Relaxed structures from a DFT study of the reaction Si-H* + TiCl4 → Si-TiCl3* + HCl (ligand exchange on a hydrogen-ended surface) on Si0.5Ge0.5(100)-(2×1), with one H on each dimer atom

They can include metastable forms and reference structures, such as a clean host or a free molecule. Learned potentials proposed many of the starting structures, and made any amorphous part.

A slab (Cl4Ge28H24Si28Ti), relaxed in r2SCAN+rVV10 with the first 32 atoms held:
85
Lattice="11.0667 0 0 0 11.0667 0 0 0 27.5" pbc="T T F"
H 3.598 0.842 6.015
H 9.121 0.841 6.005
H 4.704 1.916 6.021
H 10.257 1.954 6.036
H 0.807 3.582 6.037
H 6.372 3.599 6.017
H 1.93 4.685 6.029
H 7.483 4.721 6.046
H 9.133 6.326 6.044
H 3.584 6.371 6
H 4.724 7.489 6.036
H 10.237 7.505 6.044
H 0.831 9.102 6.049
H 6.342 9.119 6.042
H 1.928 10.234 6.017
H 7.467 10.225 6.018
Ge 2.767 0 6.959
Ge 8.3 0 6.959
Si 0 2.767 6.959
Ge 5.533 2.767 6.959
Ge 2.767 5.533 6.959
Si 8.3 5.533 6.959
Si 0 8.3 6.959
Si 5.533 8.3 6.959
Si 1.383 1.383 8.343
Ge 6.917 1.383 8.343
Si 4.15 4.15 8.343
Ge 9.683 4.15 8.343
Si 1.383 6.917 8.343
Si 6.917 6.917 8.343
Ge 4.15 9.683 8.343
Ge 9.683 9.683 8.343
Si 2.723 2.806 9.674
Si 0.05 5.511 9.702
Ge 5.535 5.532 9.721
Ge 2.752 8.28 9.742
Si 8.259 8.304 9.687
Si 5.55 11.048 9.713
Ge 11.064 0.047 9.761
Ge 8.335 2.739 9.788
Ge 4.117 1.383 10.983
Ge 9.665 6.899 10.985
Si 1.36 4.12 11.134
Si 6.937 4.162 11.06
Si 1.394 9.704 11.057
Si 9.717 1.399 11.235
Ge 4.163 6.919 11.217
Ge 6.914 9.674 11.167
Ge 5.537 2.772 12.361
Si 8.282 5.542 12.358
Ge 11.049 8.327 12.361
Si 2.768 11.06 12.358
Si 0.033 2.761 12.596
Ge 2.723 5.486 12.599
Si 5.544 8.312 12.626
Ge 8.346 11.063 12.646
Si 1.463 1.285 13.839
Si 6.988 6.849 13.83
Si 4.092 9.773 13.824
Ge 6.828 1.44 13.942
Ge 4.216 4.075 13.93
Ge 9.629 4.24 13.869
Ge 1.285 6.976 13.909
Si 9.782 9.606 13.924
Si 4.994 0.451 15.109
Ge 3.271 2.178 15.147
Ge 7.737 3.358 15.148
Si 6.035 5.103 15.089
Si 10.526 6.061 15.135
Ge 8.793 7.779 15.121
Ge 2.293 8.845 15.101
Si 0.545 10.553 15.059
H 5.326 0.032 16.501
H 5.694 5.511 16.484
H 10.873 5.699 16.539
H 2.683 8.511 16.55
H 0.256 10.905 16.478
H 2.881 2.526 16.59
H 8.085 3.065 16.616
H 8.364 8.125 16.553
Cl 8.409 0.107 17.184
Cl 10.995 2.716 17.151
Ti 9.758 1.372 18.348
Cl 11.057 0.106 19.545
Cl 8.572 2.574 19.714

A slab (Cl4Ge28H24Si28Ti), relaxed in r2SCAN+rVV10 with the first 32 atoms held:
85
Lattice="11.0667 0 0 0 11.0667 0 0 0 27.5" pbc="T T F"
H 3.598 0.842 6.015
H 9.121 0.841 6.005
H 4.704 1.916 6.021
H 10.257 1.954 6.036
H 0.807 3.582 6.037
H 6.372 3.599 6.016
H 1.93 4.685 6.029
H 7.483 4.721 6.046
H 9.133 6.326 6.044
H 3.584 6.371 6
H 4.724 7.489 6.036
H 10.237 7.505 6.044
H 0.831 9.102 6.049
H 6.342 9.119 6.042
H 1.928 10.234 6.016
H 7.467 10.225 6.018
Ge 2.767 0 6.959
Ge 8.3 0 6.959
Si 0 2.767 6.959
Ge 5.533 2.767 6.959
Ge 2.767 5.533 6.959
Si 8.3 5.533 6.959
Si 0 8.3 6.959
Si 5.533 8.3 6.959
Si 1.383 1.383 8.343
Ge 6.917 1.383 8.343
Si 4.15 4.15 8.343
Ge 9.683 4.15 8.343
Si 1.383 6.917 8.343
Si 6.917 6.917 8.343
Ge 4.15 9.683 8.343
Ge 9.683 9.683 8.343
Si 2.725 2.808 9.674
Si 0.051 5.513 9.702
Ge 5.532 5.534 9.722
Ge 2.753 8.278 9.742
Si 8.259 8.303 9.688
Si 5.551 11.047 9.713
Ge 11.064 0.046 9.761
Ge 8.332 2.74 9.786
Ge 4.121 1.385 10.981
Ge 9.665 6.899 10.986
Si 1.367 4.13 11.135
Si 6.933 4.162 11.059
Si 1.395 9.701 11.057
Si 9.714 1.399 11.23
Ge 4.161 6.92 11.223
Ge 6.906 9.667 11.169
Ge 5.536 2.774 12.366
Si 8.279 5.543 12.355
Ge 11.052 8.321 12.364
Si 2.773 11.058 12.35
Si 0.035 2.768 12.578
Ge 2.727 5.493 12.618
Si 5.537 8.307 12.64
Ge 8.338 11.06 12.637
Si 1.463 1.292 13.81
Si 6.988 6.837 13.839
Si 4.083 9.779 13.835
Ge 6.827 1.438 13.938
Ge 4.225 4.075 13.946
Ge 9.631 4.24 13.852
Ge 1.284 6.986 13.935
Si 9.774 9.604 13.91
Si 0.516 10.588 15.041
Si 4.991 0.457 15.116
Ge 3.256 2.179 15.147
Si 6.064 5.078 15.111
Si 10.518 6.051 15.142
Ge 8.789 7.782 15.124
Ge 2.272 8.878 15.123
Ge 7.776 3.326 15.162
H 0.167 11.027 16.422
H 5.34 0.041 16.506
H 5.719 5.492 16.503
H 10.854 5.64 16.536
H 8.339 8.156 16.543
H 2.823 2.528 16.579
H 8.185 2.991 16.606
H 2.678 8.554 16.569
Cl 10.994 8.4 18.275
Cl 9.218 0.442 18.488
Cl 1.739 0.35 18.914
Ti 10.923 10.364 19.215
Cl 10.658 10.065 21.349

A slab (Cl4Ge28H24Si28Ti), relaxed in r2SCAN+rVV10 with the first 32 atoms held:
85
Lattice="11.0667 0 0 0 11.0667 0 0 0 27.5" pbc="T T F"
H 3.598 0.842 6.015
H 9.121 0.841 6.006
H 4.704 1.916 6.021
H 10.257 1.954 6.036
H 0.807 3.582 6.037
H 6.372 3.599 6.017
H 1.93 4.685 6.029
H 7.483 4.721 6.046
H 9.133 6.326 6.044
H 3.584 6.371 6
H 4.724 7.488 6.036
H 10.237 7.505 6.044
H 0.831 9.102 6.049
H 6.342 9.119 6.042
H 1.928 10.234 6.017
H 7.467 10.225 6.018
Ge 2.767 0 6.959
Ge 8.3 0 6.959
Si 0 2.767 6.959
Ge 5.533 2.767 6.959
Ge 2.767 5.533 6.959
Si 8.3 5.533 6.959
Si 0 8.3 6.959
Si 5.533 8.3 6.959
Si 1.383 1.383 8.343
Ge 6.917 1.383 8.343
Si 4.15 4.15 8.343
Ge 9.683 4.15 8.343
Si 1.383 6.917 8.343
Si 6.917 6.917 8.343
Ge 4.15 9.683 8.343
Ge 9.683 9.683 8.343
Si 2.723 2.807 9.676
Si 0.051 5.511 9.704
Ge 5.533 5.533 9.72
Ge 2.753 8.278 9.741
Si 8.259 8.302 9.689
Si 5.548 11.047 9.715
Ge 11.065 0.047 9.759
Ge 8.334 2.741 9.786
Ge 4.115 1.384 10.986
Ge 9.666 6.897 10.987
Si 1.366 4.126 11.14
Si 6.934 4.164 11.057
Si 1.396 9.703 11.054
Si 9.722 1.405 11.228
Ge 4.156 6.913 11.219
Ge 6.906 9.666 11.166
Ge 5.535 2.777 12.361
Si 8.281 5.541 12.358
Ge 11.055 8.323 12.36
Si 2.765 11.057 12.358
Si 0.04 2.767 12.595
Ge 2.725 5.488 12.625
Si 5.532 8.3 12.627
Ge 8.347 11.065 12.622
Si 1.46 1.285 13.838
Si 6.98 6.839 13.83
Si 4.082 9.765 13.825
Ge 6.839 1.438 13.917
Ge 9.63 4.24 13.867
Ge 1.284 6.988 13.936
Si 9.781 9.617 13.897
Ge 4.228 4.074 13.955
Si 5.022 0.431 15.089
Ge 3.296 2.147 15.132
Si 6.068 5.08 15.111
Si 10.491 6.087 15.121
Ge 8.772 7.81 15.099
Ge 2.269 8.878 15.124
Si 0.509 10.582 15.074
Ge 7.767 3.323 15.16
H 5.37 0.023 16.482
H 5.744 5.497 16.506
H 10.781 5.745 16.543
H 8.354 8.175 16.531
H 0.158 10.962 16.472
H 2.928 2.442 16.594
H 8.144 2.974 16.608
H 2.672 8.554 16.57
Cl 2.671 5.429 17.129
Cl 0.057 2.857 17.219
Ti 1.387 4.16 18.36
Cl 0.177 5.436 19.636
Cl 2.635 2.938 19.653

A slab (Cl3Ge28H23Si28Ti), relaxed in r2SCAN+rVV10 with the first 32 atoms held:
83
Lattice="11.0667 0 0 0 11.0667 0 0 0 27.5" pbc="T T F"
H 3.598 0.842 6.015
H 9.121 0.841 6.005
H 4.704 1.916 6.021
H 10.257 1.954 6.036
H 0.807 3.582 6.037
H 6.372 3.599 6.017
H 1.93 4.685 6.029
H 7.483 4.721 6.046
H 9.133 6.326 6.044
H 3.584 6.371 6
H 4.724 7.489 6.036
H 10.237 7.505 6.044
H 0.831 9.102 6.049
H 6.342 9.119 6.042
H 1.928 10.234 6.017
H 7.467 10.225 6.018
Ge 2.767 0 6.959
Ge 8.3 0 6.959
Si 0 2.767 6.959
Ge 5.533 2.767 6.959
Ge 2.767 5.533 6.959
Si 8.3 5.533 6.959
Si 0 8.3 6.959
Si 5.533 8.3 6.959
Si 1.383 1.383 8.343
Ge 6.917 1.383 8.343
Si 4.15 4.15 8.343
Ge 9.683 4.15 8.343
Si 1.383 6.917 8.343
Si 6.917 6.917 8.343
Ge 4.15 9.683 8.343
Ge 9.683 9.683 8.343
Si 2.724 2.808 9.676
Si 0.05 5.513 9.703
Ge 5.532 5.535 9.721
Ge 2.755 8.278 9.74
Si 8.258 8.303 9.69
Si 5.55 11.044 9.713
Ge 11.065 0.045 9.761
Ge 8.333 2.742 9.785
Ge 4.115 1.377 10.98
Ge 9.666 6.901 10.988
Si 1.366 4.131 11.137
Si 6.935 4.165 11.057
Si 1.397 9.7 11.054
Si 9.714 1.4 11.228
Ge 4.162 6.921 11.223
Ge 6.904 9.666 11.173
Ge 5.543 2.765 12.352
Si 8.277 5.544 12.359
Ge 11.06 8.321 12.362
Si 2.769 11.053 12.356
Si 0.033 2.768 12.579
Ge 2.726 5.5 12.62
Si 5.531 8.307 12.648
Ge 8.34 11.061 12.633
Si 1.457 1.29 13.813
Si 6.989 6.842 13.846
Si 4.076 9.775 13.848
Ge 6.825 1.436 13.934
Ge 4.227 4.064 13.923
Ge 9.63 4.244 13.854
Ge 1.288 6.992 13.942
Si 9.782 9.609 13.899
Si 4.992 0.457 15.114
Ge 3.258 2.175 15.138
Si 6.052 5.083 15.131
Si 10.522 6.055 15.138
Ge 8.804 7.789 15.115
Ge 2.251 8.894 15.133
Si 0.499 10.603 15.063
Ge 7.777 3.321 15.166
H 5.346 0.057 16.507
H 10.842 5.655 16.538
H 8.407 8.174 16.544
H 0.148 11.019 16.453
H 2.826 2.51 16.571
H 8.177 2.986 16.611
H 2.629 8.584 16.586
Cl 2.935 5.527 17.231
Ti 5.1 5.843 17.364
Cl 5.603 7.964 17.492
Cl 6.093 4.574 18.83

A slab (Cl3Ge28H23Si28Ti), relaxed in r2SCAN+rVV10 with the first 32 atoms held:
83
Lattice="11.0667 0 0 0 11.0667 0 0 0 27.5" pbc="T T F"
H 3.598 0.842 6.015
H 9.121 0.841 6.005
H 4.704 1.916 6.021
H 10.257 1.954 6.036
H 0.807 3.582 6.037
H 6.372 3.599 6.017
H 1.93 4.685 6.029
H 7.483 4.721 6.046
H 9.133 6.326 6.044
H 3.584 6.371 6
H 4.724 7.489 6.036
H 10.237 7.505 6.044
H 0.831 9.102 6.049
H 6.342 9.119 6.042
H 1.928 10.234 6.017
H 7.467 10.225 6.018
Ge 2.767 0 6.959
Ge 8.3 0 6.959
Si 0 2.767 6.959
Ge 5.533 2.767 6.959
Ge 2.767 5.533 6.959
Si 8.3 5.533 6.959
Si 0 8.3 6.959
Si 5.533 8.3 6.959
Si 1.383 1.383 8.343
Ge 6.917 1.383 8.343
Si 4.15 4.15 8.343
Ge 9.683 4.15 8.343
Si 1.383 6.917 8.343
Si 6.917 6.917 8.343
Ge 4.15 9.683 8.343
Ge 9.683 9.683 8.343
Si 2.725 2.807 9.673
Si 0.052 5.512 9.703
Ge 5.533 5.534 9.724
Ge 2.756 8.276 9.74
Si 8.258 8.301 9.687
Si 5.55 11.044 9.714
Ge 11.064 0.047 9.76
Ge 8.329 2.745 9.787
Ge 4.115 1.381 10.981
Ge 9.666 6.9 10.985
Si 1.398 9.7 11.049
Si 1.373 4.131 11.135
Si 6.932 4.166 11.067
Si 9.711 1.403 11.227
Ge 4.164 6.92 11.226
Ge 6.903 9.659 11.17
Ge 5.533 2.77 12.365
Si 8.282 5.546 12.364
Ge 11.057 8.324 12.354
Si 2.77 11.052 12.351
Si 0.039 2.77 12.572
Ge 2.729 5.5 12.625
Ge 8.336 11.056 12.625
Si 5.533 8.304 12.654
Si 1.457 1.288 13.803
Si 4.075 9.778 13.846
Ge 6.815 1.42 13.928
Ge 9.647 4.25 13.852
Si 7 6.844 13.857
Ge 1.282 6.995 13.933
Si 9.782 9.612 13.892
Ge 4.219 4.066 13.954
Si 4.983 0.456 15.125
Ge 3.241 2.171 15.148
Ge 7.799 3.294 15.134
Si 6.077 5.066 15.123
Si 10.525 6.063 15.148
Ge 8.807 7.804 15.122
Ge 2.248 8.892 15.124
Si 0.498 10.605 15.056
H 0.147 11.023 16.445
H 5.341 0.041 16.512
H 10.874 5.662 16.541
H 8.381 8.218 16.535
H 2.77 2.508 16.567
H 8.213 2.935 16.57
H 2.623 8.572 16.576
Ti 5.922 5.248 17.633
Cl 4.487 6.853 17.975
Cl 5.213 3.267 18.235
Cl 7.951 5.745 18.281

A slab (Cl3Ge28H23Si28Ti), relaxed in r2SCAN+rVV10 with the first 32 atoms held:
83
Lattice="11.0667 0 0 0 11.0667 0 0 0 27.5" pbc="T T F"
H 3.598 0.842 6.015
H 9.121 0.841 6.005
H 4.704 1.916 6.021
H 10.257 1.954 6.036
H 0.807 3.582 6.037
H 6.372 3.599 6.017
H 1.93 4.685 6.029
H 7.483 4.721 6.046
H 9.133 6.326 6.044
H 3.584 6.371 6
H 4.724 7.489 6.036
H 10.237 7.505 6.044
H 0.831 9.102 6.049
H 6.342 9.119 6.042
H 1.928 10.234 6.017
H 7.467 10.225 6.018
Ge 2.767 0 6.959
Ge 8.3 0 6.959
Si 0 2.767 6.959
Ge 5.533 2.767 6.959
Ge 2.767 5.533 6.959
Si 8.3 5.533 6.959
Si 0 8.3 6.959
Si 5.533 8.3 6.959
Si 1.383 1.383 8.343
Ge 6.917 1.383 8.343
Si 4.15 4.15 8.343
Ge 9.683 4.15 8.343
Si 1.383 6.917 8.343
Si 6.917 6.917 8.343
Ge 4.15 9.683 8.343
Ge 9.683 9.683 8.343
Si 2.724 2.805 9.674
Si 0.051 5.509 9.702
Ge 5.532 5.535 9.721
Ge 2.75 8.283 9.742
Si 8.259 8.304 9.687
Si 5.551 11.047 9.715
Ge 11.064 0.046 9.763
Ge 8.336 2.738 9.785
Ge 4.118 1.384 10.985
Ge 9.663 6.896 10.981
Si 1.364 4.12 11.136
Si 6.936 4.161 11.051
Si 1.394 9.704 11.064
Si 9.716 1.398 11.235
Ge 4.159 6.926 11.218
Ge 6.914 9.671 11.17
Si 8.28 5.54 12.349
Ge 5.543 2.772 12.355
Ge 11.05 8.319 12.363
Si 2.768 11.061 12.364
Si 0.03 2.762 12.594
Ge 2.726 5.49 12.602
Si 5.541 8.313 12.633
Ge 8.343 11.065 12.65
Si 1.467 1.294 13.841
Si 6.988 6.84 13.824
Si 4.096 9.789 13.836
Ge 6.826 1.445 13.942
Ge 4.23 4.082 13.92
Ge 9.624 4.241 13.857
Ge 1.273 6.968 13.922
Si 9.78 9.598 13.921
Si 4.992 0.471 15.126
Ge 3.269 2.206 15.144
Si 6.053 5.091 15.095
Si 10.512 6.049 15.146
Ge 8.781 7.777 15.121
Ge 2.292 8.844 15.098
Si 0.523 10.577 15.085
Ge 7.76 3.342 15.16
H 5.347 0.053 16.513
H 5.699 5.508 16.484
H 10.856 5.644 16.539
H 8.309 8.145 16.532
H 2.702 8.49 16.536
H 2.849 2.606 16.563
H 8.15 3.026 16.609
Ti 0.338 10.686 17.601
Cl 9.844 1.095 17.968
Cl 10.836 8.651 18.174
Cl 2.315 0.238 18.298

A slab (Cl3Ge28H23Si28Ti), relaxed in r2SCAN+rVV10 with the first 32 atoms held:
83
Lattice="11.0667 0 0 0 11.0667 0 0 0 27.5" pbc="T T F"
H 3.598 0.842 6.015
H 9.121 0.841 6.006
H 4.704 1.916 6.021
H 10.257 1.954 6.036
H 0.807 3.582 6.037
H 6.372 3.599 6.017
H 1.93 4.685 6.029
H 7.483 4.721 6.046
H 9.133 6.326 6.044
H 3.584 6.371 6
H 4.724 7.488 6.036
H 10.237 7.505 6.044
H 0.831 9.102 6.049
H 6.342 9.119 6.042
H 1.928 10.234 6.017
H 7.467 10.225 6.018
Ge 2.767 0 6.959
Ge 8.3 0 6.959
Si 0 2.767 6.959
Ge 5.533 2.767 6.959
Ge 2.767 5.533 6.959
Si 8.3 5.533 6.959
Si 0 8.3 6.959
Si 5.533 8.3 6.959
Si 1.383 1.383 8.343
Ge 6.917 1.383 8.343
Si 4.15 4.15 8.343
Ge 9.683 4.15 8.343
Si 1.383 6.917 8.343
Si 6.917 6.917 8.343
Ge 4.15 9.683 8.343
Ge 9.683 9.683 8.343
Si 2.724 2.808 9.674
Si 0.051 5.512 9.705
Ge 5.535 5.532 9.723
Ge 2.753 8.276 9.74
Si 8.259 8.301 9.688
Si 5.55 11.047 9.715
Ge 11.062 0.05 9.757
Ge 8.332 2.741 9.788
Ge 4.119 1.387 10.982
Ge 9.665 6.899 10.989
Si 1.398 9.709 11.045
Si 1.368 4.128 11.139
Si 6.934 4.161 11.064
Si 9.716 1.401 11.231
Ge 4.157 6.913 11.222
Ge 6.908 9.664 11.168
Si 2.772 11.057 12.347
Ge 5.528 2.78 12.367
Si 8.284 5.541 12.364
Ge 11.046 8.342 12.35
Si 0.045 2.76 12.587
Ge 2.728 5.485 12.629
Si 5.536 8.299 12.631
Ge 8.341 11.06 12.633
Si 1.465 1.277 13.821
Si 6.978 6.827 13.838
Si 4.084 9.77 13.82
Ge 6.827 1.437 13.92
Ge 9.631 4.224 13.866
Ge 1.28 7.005 13.908
Si 9.785 9.616 13.914
Ge 4.221 4.067 13.969
Si 5.005 0.439 15.098
Ge 3.267 2.149 15.15
Si 6.064 5.071 15.124
Si 10.519 6.062 15.143
Ge 8.775 7.795 15.107
Ge 2.275 8.881 15.116
Si 0.516 10.59 15.079
Ge 7.769 3.312 15.167
H 5.361 0.017 16.484
H 5.733 5.493 16.516
H 8.341 8.16 16.533
H 2.702 8.538 16.549
H 0.173 11.011 16.469
H 2.842 2.441 16.593
H 8.162 2.944 16.604
Cl 2.406 5.282 17.282
Ti 0.313 5.886 17.509
Cl 0.055 7.923 18.266
Cl 10.101 4.39 18.445

A slab (Cl3Ge28H23Si28Ti), relaxed in r2SCAN+rVV10 with the first 32 atoms held:
83
Lattice="11.0667 0 0 0 11.0667 0 0 0 27.5" pbc="T T F"
H 3.598 0.842 6.015
H 9.121 0.841 6.005
H 4.704 1.916 6.021
H 10.257 1.954 6.036
H 0.807 3.582 6.037
H 6.372 3.599 6.017
H 1.93 4.685 6.029
H 7.483 4.721 6.046
H 9.133 6.326 6.044
H 3.584 6.371 6
H 4.724 7.489 6.036
H 10.237 7.505 6.044
H 0.831 9.102 6.049
H 6.342 9.119 6.042
H 1.928 10.234 6.017
H 7.467 10.225 6.018
Ge 2.767 0 6.959
Ge 8.3 0 6.959
Si 0 2.767 6.959
Ge 5.533 2.767 6.959
Ge 2.767 5.533 6.959
Si 8.3 5.533 6.959
Si 0 8.3 6.959
Si 5.533 8.3 6.959
Si 1.383 1.383 8.343
Ge 6.917 1.383 8.343
Si 4.15 4.15 8.343
Ge 9.683 4.15 8.343
Si 1.383 6.917 8.343
Si 6.917 6.917 8.343
Ge 4.15 9.683 8.343
Ge 9.683 9.683 8.343
Si 2.723 2.808 9.674
Si 0.051 5.512 9.706
Ge 5.534 5.532 9.722
Ge 2.753 8.277 9.74
Si 8.26 8.3 9.688
Si 5.551 11.047 9.715
Ge 11.063 0.05 9.758
Ge 8.332 2.741 9.787
Ge 4.118 1.387 10.981
Ge 9.666 6.899 10.991
Si 1.398 9.708 11.047
Si 1.368 4.127 11.14
Si 6.935 4.161 11.063
Si 9.716 1.402 11.231
Ge 4.156 6.914 11.221
Ge 6.909 9.663 11.168
Si 2.771 11.057 12.347
Ge 5.528 2.78 12.365
Si 8.283 5.54 12.365
Ge 11.047 8.341 12.354
Si 0.044 2.762 12.59
Ge 2.728 5.485 12.627
Si 5.535 8.299 12.63
Ge 8.343 11.06 12.632
Si 1.465 1.277 13.822
Si 6.976 6.827 13.837
Si 4.085 9.771 13.818
Ge 6.827 1.437 13.918
Ge 9.629 4.225 13.871
Ge 1.282 7.003 13.913
Si 9.786 9.617 13.917
Ge 4.221 4.067 13.965
Si 5.006 0.44 15.096
Ge 3.268 2.151 15.148
Si 6.062 5.071 15.124
Si 10.517 6.066 15.145
Ge 8.77 7.796 15.105
Ge 2.28 8.879 15.117
Si 0.52 10.589 15.082
Ge 7.766 3.311 15.168
H 5.362 0.019 16.483
H 5.724 5.493 16.515
H 8.329 8.162 16.529
H 2.713 8.533 16.548
H 0.179 11.011 16.471
H 2.849 2.447 16.591
H 8.156 2.937 16.604
Cl 2.195 5.16 17.476
Ti 0.161 5.957 17.562
Cl 0.064 8.049 18.203
Cl 9.754 4.652 18.498
